Relaxed structures: Immm LiC(011) on R-3c RhF3(01-12)

4 cells of LiC(011) on 2 of RhF3(01-12), with [01-1] along [20-2-1]; the film is strained by +4.7% and −4.6% in the plane and +0.5% along its normal. The learned potential PET-MAD placed the film on the substrate, for up to three pairs of terminations. DFT then relaxed up to 6 Å on each side of the interface, with the rest of the substrate held and the rest of the film rigid, and the same atoms of each slab alone.

The interface (48 C, 84 F, 48 Li and 28 Rh atoms), relaxed in r2SCAN+rVV10:
208
Lattice="4.8371 5.3081 0 -4.8371 5.3081 0 0 0 60.48" pbc="T T F"
F -0.874 2.93 7.703
F -0.874 8.238 7.703
F 0.718 1.021 8.732
F -3.352 3.679 8.742
F 1.485 3.679 8.742
F 0.718 6.329 8.732
Rh -0.097 2.705 9.395
Rh -2.523 5.348 9.397
Rh 2.314 5.348 9.397
Rh -0.097 8.013 9.395
F -0.881 4.407 10.004
F 3.956 4.407 10.004
F -1.697 7.05 10.017
F 3.14 7.05 10.017
F 0.8 2.485 11.201
F -3.275 5.141 11.201
F 1.562 5.141 11.201
F 0.8 7.793 11.201
F -1.618 3.203 12.37
F -0.792 5.859 12.366
F 4.045 5.859 12.366
F -1.618 8.511 12.37
Rh 0.004 2.254 12.983
Rh -2.415 4.909 12.977
Rh 2.422 4.909 12.977
Rh 0.003 7.562 12.983
F 0.791 3.958 13.596
F -3.21 6.612 13.596
F 1.627 6.612 13.596
F 0.791 9.266 13.596
F -0.836 2.025 14.762
F -1.583 4.679 14.762
F 3.254 4.679 14.762
F -0.836 7.333 14.762
F 1.627 2.747 15.928
F -4.046 5.401 15.928
F 0.791 5.401 15.928
F 1.627 8.055 15.928
Rh 0 1.8 16.543
Rh -2.418 4.454 16.543
Rh 2.418 4.454 16.543
Rh 0 7.109 16.543
F -0.791 3.508 17.159
F -1.627 6.162 17.159
F 3.21 6.162 17.159
F -0.791 8.816 17.159
F 0.836 1.575 18.324
F -3.254 4.229 18.324
F 1.583 4.229 18.324
F 0.836 6.883 18.324
F -1.627 2.297 19.49
F -0.791 4.951 19.49
F 4.046 4.951 19.49
F -1.627 7.605 19.49
Rh 0 1.35 20.106
Rh -2.418 4.004 20.106
Rh 2.418 4.004 20.106
Rh 0 6.658 20.106
F 0.791 3.058 20.721
F -3.21 5.712 20.721
F 1.627 5.712 20.721
F 0.791 8.366 20.721
F -0.836 1.125 21.887
F -1.583 3.779 21.887
F 3.254 3.779 21.887
F -0.836 6.433 21.887
F 1.627 1.846 23.053
F -4.046 4.5 23.053
F 0.791 4.501 23.053
F 1.627 7.154 23.053
Rh 0 0.9 23.668
Rh -2.418 3.554 23.668
Rh 2.418 3.554 23.668
Rh 0 6.208 23.668
F -0.791 2.608 24.283
F -1.627 5.262 24.283
F 3.21 5.262 24.283
F -0.791 7.916 24.283
F 1.583 3.329 25.449
F -4.001 5.983 25.449
F 0.836 5.983 25.449
F 1.583 8.637 25.449
F -0.791 4.05 26.615
F -1.627 6.704 26.615
F 3.21 6.704 26.615
F -0.791 9.358 26.615
Rh -0.005 0.45 27.221
Rh -2.418 3.105 27.232
Rh 2.421 3.101 27.239
Rh 0 5.759 27.217
F 1.618 4.807 27.848
F 0.795 7.459 27.845
F 0.795 2.15 27.854
F -3.229 4.801 27.862
F -1.628 2.902 29.021
F -0.838 5.541 28.993
F 3.995 5.537 28.996
F -1.629 8.18 29.043
F 0.805 3.616 30.167
F -3.14 6.245 30.193
F 1.671 6.226 30.184
F 0.838 8.786 30.23
Rh -4.73 5.24 30.713
Rh 0.03 5.322 30.744
Rh 2.354 2.659 30.936
Rh 2.465 7.866 30.923
F -0.645 1.653 31.364
F -1.504 4.282 31.484
F 3.272 4.37 31.454
F -0.8 7.007 31.517
F -3.797 4.906 32.351
F 0.759 5.088 32.54
C 1.607 2.622 32.758
C 2.076 7.474 32.81
Li -0.604 3.797 33.057
Li 2.72 5.084 33.1
Li -0.215 7.474 33.326
Li -3.397 5.915 33.729
C 1.116 2.747 33.904
C 1.983 7.107 34.005
C -1.269 6.003 34.534
C -0.597 9.267 34.477
C -1.559 4.798 34.638
C 4.478 5.161 34.686
Li 0.698 5.326 34.946
Li -0.765 1.823 34.953
Li -3.264 3.683 34.993
Li -1.917 7.878 35.083
Li -1.762 5.427 36.713
Li -0.62 9.602 36.718
Li 1.86 6.867 36.787
Li 0.661 2.897 36.853
C -3.209 3.906 37.216
C 0.504 5.213 37.244
C -2.017 7.934 37.233
C -0.82 1.402 37.293
C -0.097 4.663 38.197
C 3.531 5.99 38.197
C -2.515 7.317 38.197
C 1.113 8.644 38.197
Li -1.523 2.991 38.632
Li 2.105 4.318 38.632
Li -3.942 5.645 38.632
Li -0.314 6.972 38.632
Li -0.29 4.446 40.339
Li 3.338 5.773 40.339
Li -2.709 7.1 40.339
Li 0.919 8.427 40.339
C -1.723 2.778 40.779
C 1.904 4.105 40.779
C -4.142 5.432 40.779
C -0.514 6.759 40.779
C 1.359 3.606 41.786
C -1.06 6.26 41.786
C 2.568 7.587 41.786
C 0.149 10.241 41.786
Li -0.068 1.934 42.222
Li -2.486 4.588 42.222
Li 1.142 5.915 42.222
Li -1.277 8.569 42.222
Li 1.165 3.389 43.929
Li -1.254 6.043 43.929
Li 2.374 7.37 43.929
Li -0.044 10.024 43.929
C -0.268 1.721 44.369
C -2.687 4.375 44.369
C 0.941 5.702 44.369
C -1.477 8.356 44.369
C -0.814 1.222 45.376
C -3.233 3.876 45.376
C 0.395 5.203 45.376
C -2.023 7.857 45.376
Li -1.031 3.531 45.812
Li 2.597 4.858 45.812
Li -3.45 6.185 45.812
Li 0.178 7.512 45.812
Li 0.202 4.986 47.518
Li 3.83 6.313 47.518
Li -2.217 7.64 47.518
Li 1.411 8.967 47.518
C -1.231 3.318 47.959
C 2.396 4.645 47.959
C -3.65 5.972 47.959
C -0.022 7.299 47.959
C -1.755 2.686 48.899
C 1.873 4.013 48.899
C -4.173 5.34 48.899
C -0.546 6.667 48.899
Li 0.451 2.402 49.382
Li -1.967 5.056 49.382
Li 1.661 6.383 49.382
Li -0.758 9.037 49.382
Li -1.902 2.497 51.083
Li 1.726 3.824 51.083
Li -4.32 5.151 51.083
Li -0.693 6.478 51.083
C 0.303 2.241 51.579
C -2.116 4.895 51.579
C 1.512 6.222 51.579
C -0.907 8.876 51.579
C -0.236 1.52 52.444
C -2.655 4.174 52.444
C 0.973 5.501 52.444
C -1.445 8.155 52.444
Li -0.436 3.973 52.832
Li 3.192 5.3 52.832
Li -2.854 6.627 52.832
Li 0.773 7.954 52.832

The strained slab of Immm LiC(011) alone (48 C and 48 Li atoms), relaxed in r2SCAN+rVV10:
96
Lattice="4.8371 5.3081 0 -4.8371 5.3081 0 0 0 33.6" pbc="T T F"
Li -0.915 3.977 7.038
Li 2.713 5.304 7.038
Li -3.333 6.632 7.038
Li 0.294 7.959 7.038
C 1.312 3.778 7.438
C -1.106 6.432 7.438
C 2.521 7.759 7.438
C 0.103 10.413 7.438
C 0.757 3.055 8.294
C -1.662 5.709 8.293
C 1.966 7.036 8.294
C -0.452 9.69 8.294
Li -0.656 1.486 8.795
Li -3.074 4.14 8.795
Li 0.554 5.467 8.795
Li -1.865 8.121 8.795
Li 0.615 2.889 10.486
Li -1.803 5.543 10.486
Li 1.824 6.87 10.486
Li -0.594 9.524 10.486
C -0.804 1.281 10.968
C -3.222 3.935 10.968
C 0.406 5.262 10.968
C -2.013 7.916 10.968
C -0.123 4.642 11.917
C 3.505 5.97 11.917
C -2.541 7.296 11.917
C 1.087 8.623 11.917
Li -1.549 2.971 12.353
Li 2.079 4.298 12.353
Li -3.968 5.625 12.353
Li -0.34 6.952 12.353
Li -0.316 4.426 14.059
Li 3.312 5.753 14.059
Li -2.735 7.08 14.059
Li 0.893 8.407 14.059
C -1.749 2.757 14.499
C 1.879 4.085 14.499
C -4.168 5.412 14.499
C -0.54 6.739 14.499
C 1.333 3.585 15.507
C -1.086 6.239 15.507
C 2.542 7.566 15.507
C 0.123 10.221 15.507
Li -0.094 1.914 15.942
Li -2.512 4.568 15.942
Li 1.116 5.895 15.942
Li -1.303 8.549 15.942
Li 1.139 3.369 17.649
Li -1.279 6.023 17.649
Li 2.348 7.35 17.649
Li -0.07 10.004 17.649
C -0.294 1.7 18.089
C -2.713 4.354 18.089
C 0.915 5.681 18.089
C -1.503 8.335 18.089
C -0.84 1.201 19.096
C -3.259 3.855 19.096
C 0.369 5.182 19.096
C -2.049 7.836 19.096
Li -1.057 3.511 19.532
Li 2.571 4.838 19.532
Li -3.475 6.165 19.532
Li 0.152 7.492 19.532
Li 0.176 4.966 21.239
Li 3.804 6.293 21.239
Li -2.243 7.62 21.239
Li 1.385 8.947 21.239
C -1.257 3.297 21.679
C 2.371 4.624 21.679
C -3.676 5.951 21.679
C -0.048 7.278 21.679
C -1.781 2.666 22.619
C 1.847 3.993 22.619
C -4.199 5.32 22.619
C -0.571 6.647 22.619
Li 0.425 2.382 23.102
Li -1.993 5.036 23.102
Li 1.635 6.363 23.102
Li -0.784 9.017 23.102
Li -1.928 2.477 24.803
Li 1.7 3.804 24.803
Li -4.346 5.131 24.803
Li -0.719 6.458 24.803
C 0.277 2.221 25.299
C -2.142 4.875 25.299
C 1.486 6.202 25.299
C -0.933 8.856 25.299
C -0.262 1.5 26.164
C -2.681 4.154 26.164
C 0.947 5.481 26.164
C -1.471 8.135 26.164
Li -0.462 3.953 26.552
Li 3.166 5.28 26.552
Li -2.88 6.607 26.552
Li 0.747 7.934 26.552
